Relaxed structures: P63/mmc La(0001) on P63/mmc Zr(0001)

3 cells of La(0001) on 4 of Zr(0001), with [01-10] along [11-20]; the film is strained by −0.4% and −0.4% in the plane and +0.5% along its normal. The learned potential PET-MAD placed the film on the substrate, for up to three pairs of terminations. DFT then relaxed up to 6 Å on each side of the interface, with the rest of the substrate held and the rest of the film rigid, and the same atoms of each slab alone.

The interface (La12Zr20), relaxed in r2SCAN+rVV10:
32
Lattice="6.4726 0 0 -3.2363 5.6055 0 0 0 34.56" pbc="T T F"
Zr 1.607 0.934 6.535
Zr 4.843 0.934 6.535
Zr -0.012 3.737 6.535
Zr 3.225 3.737 6.535
Zr 0.001 1.866 8.962
Zr 3.237 1.866 8.962
Zr -1.617 4.669 8.962
Zr 1.619 4.669 8.962
Zr 1.618 0.934 11.57
Zr 4.854 0.934 11.57
Zr 0 3.737 11.57
Zr 3.236 3.737 11.57
Zr -0.003 1.844 14.142
Zr 1.625 4.664 14.14
Zr 3.199 1.898 14.154
Zr -1.6 4.664 14.168
Zr 4.76 0.959 16.579
Zr 0.075 3.666 16.607
Zr 1.571 0.909 16.681
Zr 3.238 3.793 16.678
La 5.712 0.551 19.484
La 2.481 2.466 19.488
La -0.8 4.308 19.521
La 4.445 2.163 22.242
La 1.241 4.022 22.263
La 1.235 0.338 22.596
La 5.426 0.166 25.538
La 2.189 2.034 25.538
La -1.047 3.903 25.538
La 1.104 0.164 28.308
La 4.34 2.032 28.308
La 1.104 3.901 28.308

The strained slab of P63/mmc La(0001) alone (La12), relaxed in r2SCAN+rVV10:
12
Lattice="6.4726 0 0 -3.2363 5.6055 0 0 0 21.6" pbc="T T F"
La 5.459 0.242 6.197
La 2.214 2.07 6.223
La -1.048 3.97 6.185
La 1.107 3.967 9.03
La 1.113 0.187 9.062
La 4.383 2.084 9.061
La 5.386 0.128 12.31
La 2.15 1.996 12.31
La -1.086 3.865 12.31
La 1.064 0.126 15.08
La 4.301 1.994 15.08
La 1.064 3.863 15.08
